Relaxed point defects in Re2Se3S (P-1)

Each is one defect in a periodic cell, named by the atoms that it adds and removes. Nearby atoms may have rearranged, and its site needn't be the most stable one. Unless it was free, the lattice is the bulk crystal's, which may come from another functional.

One interstitial Re atom (Re17S8Se24, charge +7), loosely relaxed in r2SCAN+rVV10:
49
Lattice="7.0455 -3.5604 5.6109 8.5376 -2.9452 -5.5891 3.2052 9.2589 5.6095" pbc="T T T"
Se 9.437 -2.85 -3.567
Se 5.741 -0.199 -1.977
Re 11.091 -2.396 -1.652
Re 10.235 0.395 -1.375
Se 8.825 -1.478 -0.619
S 8.597 1.976 -0.601
Se 13.49 -5.082 0.688
S 11.811 -2.153 0.666
S 5.144 -1.999 0.682
Se 11.505 1.236 0.691
S 10.041 4.315 0.7
Se 4.679 1.325 0.795
Re 8.188 5.866 1.281
Re 3.251 -0.56 1.407
Re 10.043 -0.574 1.437
Re 11.304 -4.299 1.726
Re 2.442 2.142 1.73
Re 9.386 2.16 1.72
Se 16.029 -2.914 2.097
Se 14.883 0.101 2.053
Se 14.215 3.38 2.148
Se 7.309 3.53 2.114
Se 9.213 -2.931 2.234
Se 7.885 0.224 2.199
Se 9.434 5.726 3.424
Se 4.651 -0.731 3.472
Se 11.395 -0.733 3.503
Se 2.715 5.642 3.469
Se 3.953 2.572 3.631
Se 10.978 2.656 3.555
Re 16.339 0.563 3.992
Re 7.412 7.132 4.025
Re 9.41 0.746 4.179
Re 15.576 3.227 4.236
Re 8.677 3.392 4.193
Re 11.734 5.526 4.229
Re 10.534 -3.043 4.338
Se 14.093 1.369 4.879
Se 7.152 1.599 4.869
S 8.694 -1.488 5.03
S 13.748 4.725 5.009
S 6.885 4.9 4.993
Se 5.234 7.887 4.963
Se 9.962 4.289 6.196
S 10.388 0.685 6.38
Re 8.559 2.266 6.772
Re 7.756 5.044 7.267
Se 13.01 2.98 7.698
Se 9.297 5.446 9.186

One interstitial Re atom (Re17S8Se24, charge -1, atomic moments summing to 1.8 μB), loosely relaxed in r2SCAN+rVV10:
49
Lattice="7.0455 -3.5604 5.6109 8.5376 -2.9452 -5.5891 3.2052 9.2589 5.6095" pbc="T T T"
Se 9.477 -2.737 -3.691
Se 5.769 -0.297 -2.033
Re 11.192 -2.365 -1.679
Re 10.345 0.366 -1.388
Se 8.657 -1.319 -0.686
S 8.566 1.916 -0.642
S 11.892 -2.088 0.641
S 5.107 -2.041 0.646
Se 13.461 -5.095 0.672
Se 11.513 1.269 0.67
Se 4.676 1.361 0.66
S 10.026 4.308 0.656
Re 10.091 -0.577 1.387
Re 3.301 -0.527 1.369
Re 8.231 5.846 1.369
Re 11.272 -4.259 1.69
Re 2.504 2.196 1.673
Re 9.351 2.151 1.677
Se 16.044 -2.953 2.148
Se 9.218 -2.904 2.128
Se 14.739 0.148 2.05
Se 7.867 0.213 2.068
Se 7.311 3.516 2.142
Se 14.161 3.457 2.166
Se 11.461 -0.796 3.448
Se 4.691 -0.731 3.429
Se 2.74 5.633 3.458
Se 9.547 5.605 3.481
Se 4.1 2.588 3.551
Se 10.92 2.571 3.565
Re 16.298 0.514 3.943
Re 9.441 0.572 3.94
Re 7.522 6.993 3.945
Re 11.922 5.678 4.061
Re 10.558 -3.123 4.22
Re 15.539 3.22 4.224
Re 8.646 3.271 4.23
Se 14.122 1.371 4.937
Se 5.342 7.814 4.936
S 8.765 -1.597 4.957
Se 7.265 1.406 4.956
S 6.864 4.816 4.96
S 13.804 4.781 4.978
Se 9.853 4.204 6.244
S 10.234 0.785 6.259
Re 8.448 2.325 6.992
Re 7.668 5.046 7.267
Se 13.022 3.037 7.65
Se 9.246 5.399 9.152

One interstitial Re atom (Re17S8Se24, charge -3), loosely relaxed in r2SCAN+rVV10:
49
Lattice="7.0455 -3.5604 5.6109 8.5376 -2.9452 -5.5891 3.2052 9.2589 5.6095" pbc="T T T"
Se 9.465 -2.728 -3.691
Se 5.77 -0.29 -2.014
Re 11.248 -2.334 -1.643
Re 10.363 0.379 -1.371
Se 8.703 -1.349 -0.68
S 8.578 1.924 -0.62
Se 13.463 -5.071 0.69
S 11.908 -2.063 0.678
S 5.097 -2.028 0.655
Se 11.522 1.284 0.694
Se 4.676 1.376 0.677
S 10.022 4.336 0.664
Re 10.094 -0.554 1.419
Re 3.292 -0.508 1.397
Re 8.216 5.857 1.382
Re 11.277 -4.239 1.701
Re 2.499 2.217 1.678
Re 9.366 2.186 1.699
Se 9.22 -2.879 2.139
Se 7.863 0.246 2.06
Se 14.73 0.162 2.065
Se 7.306 3.531 2.142
Se 16.042 -2.94 2.17
Se 14.142 3.472 2.186
Se 4.702 -0.732 3.437
Se 11.457 -0.763 3.483
Se 4.12 2.625 3.543
Se 9.559 5.621 3.484
Se 2.744 5.652 3.469
Se 10.955 2.669 3.596
Re 9.419 0.585 3.947
Re 7.517 7.005 3.95
Re 16.295 0.52 3.952
Re 11.915 5.665 4.01
Re 10.557 -3.11 4.227
Re 15.537 3.234 4.226
Re 8.636 3.289 4.241
Se 14.102 1.379 4.938
S 8.763 -1.585 4.969
Se 7.246 1.417 4.976
S 6.855 4.831 4.972
S 13.812 4.826 4.968
Se 5.335 7.828 4.953
S 10.223 0.811 6.261
Se 9.842 4.234 6.254
Re 8.444 2.34 7.004
Re 7.654 5.066 7.285
Se 13.004 3.065 7.645
Se 9.244 5.41 9.163

One interstitial Re atom (Re17S8Se24, charge +2, atomic moments summing to 0.9 μB), loosely relaxed in r2SCAN+rVV10:
49
Lattice="7.0455 -3.5604 5.6109 8.5376 -2.9452 -5.5891 3.2052 9.2589 5.6095" pbc="T T T"
Se 9.441 -2.81 -3.598
Se 5.759 -0.28 -1.979
Re 11.111 -2.364 -1.632
Re 10.279 0.384 -1.358
Se 8.76 -1.42 -0.617
S 8.551 1.954 -0.615
Se 13.453 -5.075 0.703
S 11.902 -2.088 0.672
S 5.095 -2 0.677
Se 11.5 1.267 0.682
Se 4.631 1.373 0.724
S 10.027 4.332 0.678
Re 10.087 -0.575 1.413
Re 3.255 -0.518 1.407
Re 8.215 5.867 1.378
Re 11.267 -4.241 1.738
Re 2.433 2.179 1.717
Re 9.358 2.17 1.699
Se 7.874 0.242 2.116
Se 14.776 0.179 2.055
Se 9.208 -2.9 2.185
Se 16.014 -2.896 2.162
Se 14.168 3.444 2.175
Se 7.317 3.534 2.172
Se 11.475 -0.783 3.478
Se 4.649 -0.704 3.46
Se 2.745 5.65 3.501
Se 9.48 5.66 3.473
Se 3.992 2.58 3.591
Se 10.963 2.585 3.553
Re 16.308 0.547 3.962
Re 9.465 0.6 3.979
Re 7.495 7.021 3.983
Re 15.542 3.245 4.249
Re 8.682 3.303 4.241
Re 11.792 5.539 4.184
Re 10.544 -3.097 4.265
Se 14.125 1.383 4.943
S 8.74 -1.57 4.984
Se 7.296 1.472 4.974
S 6.871 4.831 4.985
S 13.787 4.784 5.028
Se 5.315 7.831 4.957
Se 9.899 4.264 6.247
S 10.232 0.767 6.302
Re 8.491 2.354 7.018
Re 7.693 5.081 7.283
Se 13.01 3.052 7.679
Se 9.252 5.439 9.188

One interstitial Re atom (Re17S8Se24, charge +4, atomic moments summing to 0.9 μB), loosely relaxed in r2SCAN+rVV10:
49
Lattice="7.0455 -3.5604 5.6109 8.5376 -2.9452 -5.5891 3.2052 9.2589 5.6095" pbc="T T T"
Se 8.925 -2.486 -3.891
Re 10.54 -3.613 -2.807
Se 5.837 -0.295 -2.014
Re 10.368 0.473 -1.355
Re 11.249 -1.996 -1.08
Se 8.908 -1.411 -0.7
S 8.553 1.953 -0.627
Se 13.371 -5.048 0.615
S 5.456 -2.195 0.655
Se 4.719 1.357 0.659
Se 11.55 1.36 0.683
S 10.002 4.326 0.668
Re 3.695 -0.777 0.939
S 12.186 -2.063 0.993
Re 10.168 -0.575 1.269
Re 8.211 5.867 1.402
Re 2.465 2.077 1.717
Re 9.367 2.143 1.693
Re 11.298 -4.229 1.751
Se 9.235 -2.874 2.113
Se 14.731 0.132 2.059
Se 7.942 0.164 2.078
Se 14.026 3.245 2.108
Se 16.076 -2.939 2.172
Se 7.323 3.499 2.165
Se 4.529 -0.669 3.411
Se 11.486 -0.736 3.501
Se 9.545 5.617 3.454
Se 2.738 5.717 3.469
Se 10.914 2.533 3.599
Se 4.088 2.694 3.56
Re 16.27 0.546 3.962
Re 9.462 0.58 3.972
Re 7.535 7.058 4.052
Re 10.607 -3.057 4.179
Re 15.413 3.23 4.233
Re 8.669 3.293 4.251
Se 5.279 7.887 4.848
Se 7.263 1.427 4.944
S 8.811 -1.595 4.981
Se 14.093 1.34 4.983
S 13.52 4.677 5.008
S 6.873 4.854 4.98
S 10.208 0.73 6.315
Se 9.874 4.138 6.31
Re 8.431 2.322 6.999
Re 7.687 5.028 7.29
Se 13.04 3.05 7.709
Se 9.173 5.475 9.217

One interstitial Re atom (Re17S8Se24, charge -2, atomic moments summing to 0.9 μB), loosely relaxed in r2SCAN+rVV10:
49
Lattice="7.0455 -3.5604 5.6109 8.5376 -2.9452 -5.5891 3.2052 9.2589 5.6095" pbc="T T T"
Se 9.484 -2.747 -3.692
Se 5.769 -0.306 -2.03
Re 11.219 -2.354 -1.67
Re 10.351 0.369 -1.384
Se 8.675 -1.337 -0.692
S 8.569 1.912 -0.637
S 5.105 -2.047 0.644
Se 13.461 -5.098 0.672
S 11.896 -2.085 0.652
Se 11.519 1.273 0.674
Se 4.675 1.365 0.66
S 10.024 4.312 0.656
Re 10.099 -0.574 1.395
Re 3.304 -0.525 1.374
Re 8.226 5.844 1.364
Re 11.271 -4.262 1.687
Re 2.501 2.199 1.669
Re 9.356 2.157 1.68
Se 9.22 -2.904 2.126
Se 14.73 0.148 2.051
Se 7.869 0.216 2.061
Se 7.313 3.517 2.141
Se 16.041 -2.959 2.156
Se 14.159 3.458 2.17
Se 4.695 -0.74 3.428
Se 11.462 -0.791 3.459
Se 4.108 2.601 3.536
Se 2.74 5.636 3.457
Se 9.558 5.606 3.489
Se 10.925 2.588 3.571
Re 16.293 0.508 3.942
Re 9.435 0.571 3.94
Re 7.516 6.993 3.943
Re 11.909 5.683 4.036
Re 10.557 -3.127 4.213
Re 15.536 3.216 4.224
Re 8.643 3.269 4.233
Se 14.111 1.368 4.937
Se 5.339 7.816 4.941
S 8.764 -1.599 4.955
Se 7.257 1.403 4.955
S 6.862 4.814 4.96
S 13.809 4.8 4.964
S 10.227 0.79 6.256
Se 9.855 4.2 6.253
Re 8.436 2.319 6.994
Re 7.665 5.043 7.267
Se 13.012 3.039 7.645
Se 9.241 5.393 9.154

One interstitial Se atom (Re16S8Se25, charge +2), relaxed in r2SCAN+rVV10:
49
Lattice="7.0455 -3.5604 5.6109 8.5376 -2.9452 -5.5891 3.2052 9.2589 5.6095" pbc="T T T"
Se 9.594 -2.611 -3.614
Se 5.767 -0.318 -1.966
Re 11.172 -2.26 -1.653
Re 10.368 0.444 -1.364
S 10.743 -4.417 -0.57
Se 8.964 -1.383 -0.627
S 8.548 1.939 -0.622
Se 13.457 -5.104 0.716
S 5.069 -2.041 0.669
S 11.959 -2.033 0.694
Se 11.52 1.346 0.698
Se 4.691 1.383 0.687
S 9.985 4.34 0.675
Re 3.297 -0.488 1.401
Re 10.134 -0.527 1.417
Re 8.171 5.873 1.383
Re 11.285 -4.22 1.745
Re 9.336 2.184 1.695
Re 2.526 2.25 1.683
Se 7.877 0.226 2.065
Se 14.684 0.159 2.088
Se 7.272 3.524 2.15
Se 9.233 -2.866 2.174
Se 16.047 -2.941 2.194
Se 14.136 3.484 2.183
Se 11.461 -0.759 3.511
Se 4.682 -0.7 3.455
Se 9.413 5.597 3.471
Se 2.722 5.712 3.472
Se 10.892 2.504 3.585
Se 4.088 2.623 3.585
Re 16.257 0.54 3.967
Re 9.408 0.58 3.984
Re 7.466 7.005 3.979
Re 15.534 3.242 4.238
Re 8.602 3.278 4.241
Se 11.885 5.023 4.25
Re 10.556 -3.095 4.263
Se 14.08 1.406 4.943
S 8.748 -1.582 4.984
Se 7.219 1.419 4.969
S 6.805 4.819 4.978
Se 5.308 7.864 4.97
S 10.2 0.838 6.272
Se 9.764 4.177 6.303
Re 8.39 2.33 7.021
Re 7.612 5.053 7.288
Se 12.976 3.1 7.67
Se 9.214 5.414 9.157

One interstitial Se atom (Re16S8Se25, charge +4), loosely relaxed in r2SCAN+rVV10:
49
Lattice="7.0455 -3.5604 5.6109 8.5376 -2.9452 -5.5891 3.2052 9.2589 5.6095" pbc="T T T"
Se 9.585 -2.636 -3.507
Se 5.846 -0.177 -1.991
Re 11.121 -2.226 -1.597
Re 10.291 0.461 -1.33
Se 8.919 -1.417 -0.603
S 8.494 2.012 -0.581
S 11.919 -2 0.721
Se 11.334 1.349 0.725
S 10.036 4.358 0.744
Se 13.5 -5.007 0.758
S 5.117 -1.978 0.755
Se 4.729 1.417 0.761
Re 10.079 -0.539 1.471
Re 3.306 -0.444 1.45
Re 8.259 5.93 1.46
Re 11.316 -4.171 1.746
Re 2.537 2.247 1.721
Re 9.284 2.202 1.76
Se 7.835 0.232 2.133
Se 9.246 -2.86 2.242
Se 16.048 -2.903 2.178
Se 14.783 0.036 2.203
Se 7.304 3.605 2.249
Se 14.084 3.656 2.437
Se 11.479 -0.721 3.523
Se 4.654 -0.615 3.547
Se 9.67 5.688 3.5
Se 2.702 5.763 3.518
Se 10.95 2.504 3.596
Se 4.031 2.69 3.641
Re 9.426 0.603 4.009
Re 16.266 0.635 4.05
Re 7.635 7.114 3.998
Re 10.63 -3.032 4.307
Re 8.76 3.3 4.276
Re 15.542 3.315 4.35
S 8.783 -1.553 5.024
Se 7.258 1.501 4.968
S 13.698 4.865 5.049
S 7.279 4.983 4.965
Se 5.408 7.908 4.984
Se 14.094 1.47 5.056
Se 5.309 4.869 5.927
S 10.246 0.83 6.33
Se 9.924 4.216 6.36
Re 8.443 2.384 7
Re 7.741 5.09 7.338
Se 13.073 3.14 7.762
Se 9.24 5.524 9.249

One interstitial Se atom (Re16S8Se25, charge -4), loosely relaxed in r2SCAN+rVV10:
49
Lattice="7.0455 -3.5604 5.6109 8.5376 -2.9452 -5.5891 3.2052 9.2589 5.6095" pbc="T T T"
Se 9.65 -2.688 -3.536
Se 5.833 -0.338 -2.031
Re 11.233 -2.303 -1.663
Re 10.552 0.448 -1.332
Se 8.995 -1.335 -0.736
S 8.6 1.893 -0.64
S 5.079 -2.102 0.636
S 9.972 4.348 0.624
Se 13.477 -5.121 0.652
S 11.999 -2.053 0.665
Se 4.763 1.352 0.677
Se 11.604 1.37 0.727
Re 8.135 5.896 1.299
Re 3.342 -0.516 1.391
Re 10.184 -0.532 1.392
Re 11.321 -4.214 1.67
Re 2.58 2.199 1.675
Re 9.358 2.167 1.658
Se 7.27 3.528 2.007
Se 7.927 0.199 2.056
Se 14.545 0.159 2.091
Se 14.121 3.497 2.145
Se 9.284 -2.828 2.195
Se 16.064 -3.082 2.284
Se 4.715 -0.748 3.447
Se 9.559 5.63 3.365
Se 11.506 -0.756 3.501
Se 4.206 2.573 3.536
Se 2.719 5.714 3.476
Se 10.913 2.573 3.564
Re 16.204 0.507 3.946
Re 7.523 6.999 3.927
Re 9.447 0.602 3.957
Re 8.652 3.334 4.013
Re 15.513 3.259 4.194
Re 10.663 -3.102 4.267
Se 14.031 1.43 4.906
Se 7.258 1.509 4.915
S 6.846 4.817 4.883
Se 5.366 7.88 4.936
S 8.81 -1.584 4.974
S 13.783 4.829 4.961
Se 11.044 5.867 5.628
S 10.148 0.82 6.306
Se 9.632 3.839 6.293
Re 8.18 2.15 7.21
Re 7.563 5.007 7.243
Se 12.985 3.142 7.64
Se 9.169 5.358 9.076

One interstitial Se atom (Re16S8Se25, charge +1, atomic moments summing to 0.8 μB), loosely relaxed in r2SCAN+rVV10:
49
Lattice="7.0455 -3.5604 5.6109 8.5376 -2.9452 -5.5891 3.2052 9.2589 5.6095" pbc="T T T"
Se 9.645 -2.611 -3.526
Se 5.789 -0.331 -1.956
Re 11.25 -2.218 -1.646
Re 10.392 0.46 -1.362
Se 9.03 -1.405 -0.658
S 10.772 -4.353 -0.583
S 8.54 1.937 -0.643
Se 13.482 -5.114 0.723
S 5.08 -2.05 0.666
S 12.001 -2.007 0.712
Se 4.712 1.396 0.673
Se 11.507 1.37 0.711
S 9.971 4.328 0.676
Re 3.326 -0.475 1.407
Re 10.138 -0.526 1.407
Re 8.176 5.875 1.389
Re 11.318 -4.21 1.744
Re 9.294 2.163 1.683
Re 2.549 2.26 1.677
Se 7.849 0.189 2.012
Se 14.647 0.169 2.097
Se 7.251 3.526 2.138
Se 16.048 -2.953 2.196
Se 9.257 -2.864 2.166
Se 14.135 3.513 2.195
Se 4.726 -0.701 3.449
Se 2.706 5.721 3.444
Se 11.441 -0.751 3.514
Se 9.419 5.579 3.482
Se 10.825 2.444 3.59
Se 4.123 2.694 3.558
Re 9.348 0.548 3.952
Re 16.24 0.542 3.964
Re 7.469 7.004 3.977
Re 8.568 3.268 4.24
Re 15.54 3.256 4.244
Re 10.575 -3.097 4.261
Se 11.878 4.912 4.357
Se 14.073 1.434 4.948
S 8.749 -1.605 4.997
Se 7.173 1.399 4.959
S 6.782 4.825 4.978
Se 5.319 7.876 4.981
S 10.167 0.846 6.249
Se 9.722 4.159 6.313
Re 8.339 2.326 7.007
Re 7.587 5.054 7.293
Se 12.987 3.129 7.653
Se 9.206 5.404 9.149

One interstitial Se atom (Re16S8Se25, charge +3, atomic moments summing to 0.9 μB), loosely relaxed in r2SCAN+rVV10:
49
Lattice="7.0455 -3.5604 5.6109 8.5376 -2.9452 -5.5891 3.2052 9.2589 5.6095" pbc="T T T"
Se 9.591 -2.641 -3.513
Se 5.845 -0.159 -2
Re 11.122 -2.247 -1.596
Re 10.301 0.444 -1.316
Se 8.923 -1.438 -0.599
S 8.514 1.999 -0.57
Se 13.492 -5.006 0.745
S 11.911 -2.002 0.72
Se 11.333 1.345 0.742
S 5.149 -1.954 0.756
Se 4.724 1.426 0.754
S 10.031 4.361 0.759
Re 3.319 -0.442 1.444
Re 10.068 -0.54 1.475
Re 8.258 5.935 1.465
Re 11.312 -4.171 1.742
Re 2.527 2.252 1.724
Re 9.282 2.208 1.767
Se 7.827 0.242 2.141
Se 9.236 -2.862 2.236
Se 16.052 -2.897 2.196
Se 14.783 0.086 2.233
Se 7.302 3.613 2.257
Se 14.107 3.627 2.38
Se 11.476 -0.713 3.519
Se 4.651 -0.633 3.547
Se 2.725 5.727 3.532
Se 9.674 5.707 3.501
Se 10.946 2.515 3.605
Se 4.038 2.662 3.638
Re 9.424 0.612 4.011
Re 7.64 7.126 3.996
Re 16.303 0.608 4.063
Re 10.626 -3.025 4.297
Re 8.755 3.314 4.286
Re 15.534 3.305 4.341
S 8.787 -1.545 5.024
Se 7.264 1.518 4.993
S 13.696 4.844 5.046
S 7.271 5.005 4.963
Se 5.417 7.917 4.977
Se 14.111 1.454 5.053
Se 5.266 4.829 5.805
S 10.238 0.84 6.325
Se 9.904 4.226 6.375
Re 8.45 2.389 7.036
Re 7.702 5.102 7.353
Se 13.071 3.139 7.765
Se 9.237 5.515 9.24

One interstitial Se atom (Re16S8Se25, charge -1, atomic moments summing to 0.8 μB), loosely relaxed in r2SCAN+rVV10:
49
Lattice="7.0455 -3.5604 5.6109 8.5376 -2.9452 -5.5891 3.2052 9.2589 5.6095" pbc="T T T"
Se 9.68 -2.509 -3.559
Se 5.813 -0.324 -1.992
Re 11.236 -2.251 -1.626
Re 10.386 0.432 -1.351
Se 9.024 -1.477 -0.674
S 8.516 1.917 -0.663
S 9.889 4.288 0.634
Se 13.484 -5.142 0.734
S 5.121 -2.03 0.67
S 11.979 -2.047 0.716
Se 11.472 1.347 0.726
Se 4.784 1.42 0.664
Re 10.109 -0.562 1.404
Re 3.372 -0.436 1.418
Re 8.173 5.854 1.399
Re 11.318 -4.228 1.724
Re 9.26 2.121 1.678
Re 2.66 2.318 1.703
Se 7.81 0.143 1.989
Se 14.682 0.194 2.044
Se 9.252 -2.889 2.184
Se 16.105 -2.943 2.17
Se 7.239 3.517 2.15
Se 14.207 3.562 2.169
Se 11.85 4.565 2.832
Se 4.719 -0.702 3.491
Se 11.435 -0.748 3.493
Se 9.493 5.567 3.492
Se 2.706 5.704 3.457
Se 10.815 2.379 3.612
Se 4.148 2.672 3.652
Re 9.298 0.497 3.938
Re 16.223 0.537 3.939
Re 7.491 7.022 3.979
Re 8.585 3.251 4.224
Re 10.612 -3.086 4.269
Re 15.528 3.275 4.262
Se 14.056 1.451 4.929
S 8.797 -1.616 5.036
Se 7.173 1.395 4.977
S 6.837 4.845 4.972
S 13.812 4.841 5.027
Se 5.362 7.894 5.004
S 10.206 0.87 6.217
Se 9.8 4.18 6.247
Re 8.391 2.341 6.983
Re 7.671 5.052 7.272
Se 12.992 3.115 7.676
Se 9.217 5.398 9.185

One interstitial S atom (Re16S9Se24, charge +2), loosely relaxed in r2SCAN+rVV10:
49
Lattice="7.0455 -3.5604 5.6109 8.5376 -2.9452 -5.5891 3.2052 9.2589 5.6095" pbc="T T T"
Se 9.618 -2.642 -3.588
Se 5.781 -0.329 -1.995
Re 11.208 -2.26 -1.688
Re 10.364 0.432 -1.42
Se 8.992 -1.43 -0.675
S 8.554 1.922 -0.666
S 10.715 -4.402 -0.606
S 5.072 -2.057 0.631
Se 4.703 1.376 0.644
S 9.991 4.325 0.643
Se 13.458 -5.119 0.672
S 11.974 -2.042 0.665
Se 11.52 1.327 0.655
Re 3.311 -0.497 1.362
Re 10.131 -0.543 1.369
Re 8.18 5.86 1.357
Re 2.535 2.231 1.636
Re 11.299 -4.229 1.714
Re 9.342 2.162 1.654
Se 7.878 0.207 2.025
Se 16.05 -2.968 2.141
Se 9.241 -2.885 2.139
Se 14.687 0.144 2.055
Se 7.29 3.51 2.115
Se 14.131 3.476 2.145
Se 4.694 -0.723 3.418
Se 9.468 5.605 3.442
Se 2.726 5.712 3.442
Se 11.459 -0.762 3.468
Se 10.89 2.503 3.548
Se 4.096 2.638 3.533
Re 16.256 0.532 3.935
Re 9.409 0.574 3.944
Re 7.483 6.988 3.934
Re 10.567 -3.108 4.224
Re 15.52 3.23 4.201
Re 8.62 3.274 4.204
S 11.998 4.93 4.43
S 8.762 -1.593 4.945
Se 7.227 1.419 4.934
Se 14.079 1.391 4.918
S 6.818 4.81 4.936
Se 5.319 7.855 4.933
S 10.202 0.83 6.238
Se 9.762 4.175 6.26
Re 8.4 2.325 6.996
Re 7.609 5.042 7.253
Se 12.987 3.087 7.63
Se 9.206 5.41 9.122

One interstitial S atom (Re16S9Se24, charge +4), loosely relaxed in r2SCAN+rVV10:
49
Lattice="7.0455 -3.5604 5.6109 8.5376 -2.9452 -5.5891 3.2052 9.2589 5.6095" pbc="T T T"
Se 9.542 -2.655 -3.503
Se 5.752 -0.322 -2.028
Re 11.036 -2.145 -1.538
Re 10.234 0.568 -1.173
Se 8.802 -1.39 -0.667
S 8.403 2.026 -0.674
Se 4.635 1.418 0.59
Se 13.462 -5.165 0.692
S 12.074 -2.182 0.694
S 5.059 -1.997 0.651
Se 11.705 1.221 0.715
S 10.023 4.255 0.664
Re 10.248 -0.716 1.248
Re 3.217 -0.443 1.336
Re 8.238 5.824 1.404
Re 9.459 1.975 1.533
Re 11.27 -4.299 1.676
Re 2.479 2.25 1.679
Se 7.985 0.013 2.038
Se 9.222 -2.95 2.081
Se 14.738 0.169 2.054
Se 16.052 -2.89 2.183
Se 7.435 3.352 2.211
Se 14.136 3.519 2.152
S 5.978 1.413 2.807
Se 4.531 -0.567 3.417
Se 11.495 -0.822 3.47
Se 10.941 2.503 3.519
Se 9.56 5.586 3.49
Se 2.726 5.743 3.549
Se 3.955 2.78 3.576
Re 9.47 0.54 3.933
Re 7.52 6.957 3.933
Re 16.26 0.584 3.961
Re 10.522 -3.156 4.17
Re 15.458 3.277 4.239
Re 8.743 3.235 4.3
Se 5.312 7.785 4.908
S 8.81 -1.594 4.957
Se 7.326 1.375 5.041
Se 14.071 1.448 4.953
S 6.893 4.791 4.97
S 13.668 4.846 4.968
S 10.201 0.827 6.271
Se 9.849 4.269 6.328
Re 8.479 2.383 7.059
Re 7.638 5.093 7.295
Se 13.017 2.995 7.645
Se 9.186 5.493 9.197

One interstitial S atom (Re16S9Se24, charge -4), loosely relaxed in r2SCAN+rVV10:
49
Lattice="7.0455 -3.5604 5.6109 8.5376 -2.9452 -5.5891 3.2052 9.2589 5.6095" pbc="T T T"
Se 9.628 -2.692 -3.556
Se 5.813 -0.319 -2.051
Re 11.192 -2.316 -1.669
Re 10.527 0.433 -1.336
Se 8.95 -1.36 -0.743
S 8.603 1.899 -0.636
S 5.096 -2.081 0.641
S 9.988 4.346 0.635
Se 13.461 -5.106 0.654
S 11.958 -2.07 0.655
Se 11.596 1.337 0.724
Se 4.74 1.351 0.662
Re 8.154 5.891 1.314
Re 10.15 -0.55 1.382
Re 3.329 -0.518 1.386
Re 11.289 -4.226 1.663
Re 2.563 2.197 1.669
Re 9.364 2.167 1.666
Se 7.291 3.533 2.039
Se 7.911 0.213 2.066
Se 14.583 0.165 2.085
Se 14.134 3.486 2.14
Se 9.236 -2.856 2.167
Se 16.063 -3.052 2.271
Se 9.59 5.647 3.389
Se 11.491 -0.773 3.477
Se 4.689 -0.745 3.451
Se 4.182 2.552 3.536
Se 2.735 5.707 3.488
Se 10.939 2.556 3.563
Re 16.228 0.511 3.948
Re 7.537 6.999 3.93
Re 9.45 0.599 3.957
Re 8.692 3.345 4.038
Re 10.636 -3.108 4.249
Re 15.509 3.256 4.2
Se 14.046 1.415 4.919
Se 7.278 1.53 4.919
S 6.88 4.822 4.899
Se 5.366 7.861 4.933
S 8.795 -1.583 4.964
S 13.74 4.805 4.954
S 11.039 5.925 5.613
S 10.163 0.817 6.302
Se 9.71 3.902 6.309
Re 8.233 2.184 7.195
Re 7.6 5.019 7.249
Se 12.994 3.105 7.655
Se 9.184 5.375 9.101

One interstitial S atom (Re16S9Se24, charge +1, atomic moments summing to 0.8 μB), loosely relaxed in r2SCAN+rVV10:
49
Lattice="7.0455 -3.5604 5.6109 8.5376 -2.9452 -5.5891 3.2052 9.2589 5.6095" pbc="T T T"
Se 9.638 -2.649 -3.546
Se 5.799 -0.33 -1.987
Re 11.242 -2.236 -1.685
Re 10.375 0.439 -1.399
Se 9.028 -1.447 -0.693
S 8.537 1.925 -0.68
S 10.74 -4.365 -0.616
S 5.091 -2.056 0.635
Se 4.706 1.388 0.642
S 9.982 4.317 0.64
Se 13.481 -5.114 0.677
S 11.997 -2.023 0.671
Se 11.505 1.349 0.666
Re 3.326 -0.488 1.368
Re 10.135 -0.542 1.366
Re 8.194 5.868 1.362
Re 2.533 2.237 1.641
Re 9.303 2.152 1.643
Re 11.326 -4.22 1.713
Se 7.854 0.184 1.985
Se 9.261 -2.88 2.134
Se 14.66 0.158 2.055
Se 7.271 3.526 2.114
Se 16.043 -2.961 2.151
Se 14.138 3.497 2.155
Se 4.717 -0.715 3.417
Se 9.484 5.601 3.448
Se 2.708 5.704 3.415
Se 11.45 -0.762 3.47
Se 10.848 2.447 3.54
Se 4.108 2.681 3.517
Re 16.245 0.532 3.929
Re 9.368 0.551 3.915
Re 7.495 6.993 3.939
Re 10.581 -3.106 4.226
Re 15.536 3.244 4.207
Re 8.603 3.274 4.202
S 12.021 4.764 4.492
Se 7.195 1.415 4.915
Se 14.081 1.419 4.922
S 6.811 4.82 4.937
Se 5.333 7.859 4.94
S 8.754 -1.609 4.954
S 10.176 0.83 6.219
Se 9.74 4.166 6.277
Re 8.357 2.323 6.971
Re 7.596 5.046 7.258
Se 13.005 3.111 7.626
Se 9.207 5.397 9.119

One interstitial S atom (Re16S9Se24, charge -1, atomic moments summing to 0.8 μB), relaxed in r2SCAN+rVV10:
49
Lattice="7.0455 -3.5604 5.6109 8.5376 -2.9452 -5.5891 3.2052 9.2589 5.6095" pbc="T T T"
Se 9.647 -2.552 -3.544
Se 5.814 -0.32 -1.993
Re 11.212 -2.263 -1.627
Re 10.378 0.427 -1.354
Se 9.012 -1.472 -0.663
S 8.523 1.92 -0.656
S 9.918 4.296 0.632
Se 13.479 -5.129 0.718
S 11.973 -2.051 0.708
S 5.105 -2.031 0.674
Se 11.484 1.342 0.716
Se 4.764 1.406 0.674
Re 10.118 -0.558 1.406
Re 3.343 -0.449 1.416
Re 8.194 5.855 1.403
Re 11.316 -4.229 1.722
Re 9.283 2.133 1.679
Re 2.629 2.298 1.701
Se 7.827 0.16 2.002
Se 14.682 0.19 2.045
Se 9.254 -2.886 2.183
Se 16.092 -2.943 2.169
Se 7.262 3.523 2.156
Se 14.162 3.555 2.179
S 11.85 4.565 2.831
Se 4.695 -0.707 3.485
Se 11.449 -0.748 3.495
Se 9.539 5.573 3.483
Se 2.703 5.701 3.458
Se 10.848 2.422 3.596
Se 4.131 2.655 3.639
Re 9.329 0.517 3.94
Re 16.225 0.538 3.941
Re 7.508 7.018 3.976
Re 8.614 3.264 4.226
Re 10.61 -3.089 4.266
Re 15.506 3.274 4.259
Se 14.061 1.438 4.946
S 8.796 -1.609 5.025
Se 7.194 1.409 4.967
S 6.853 4.846 4.968
S 13.783 4.832 5.03
Se 5.362 7.885 4.989
S 10.208 0.863 6.227
Se 9.801 4.19 6.262
Re 8.393 2.344 6.986
Re 7.655 5.056 7.275
Se 13.008 3.105 7.679
Se 9.2 5.408 9.183
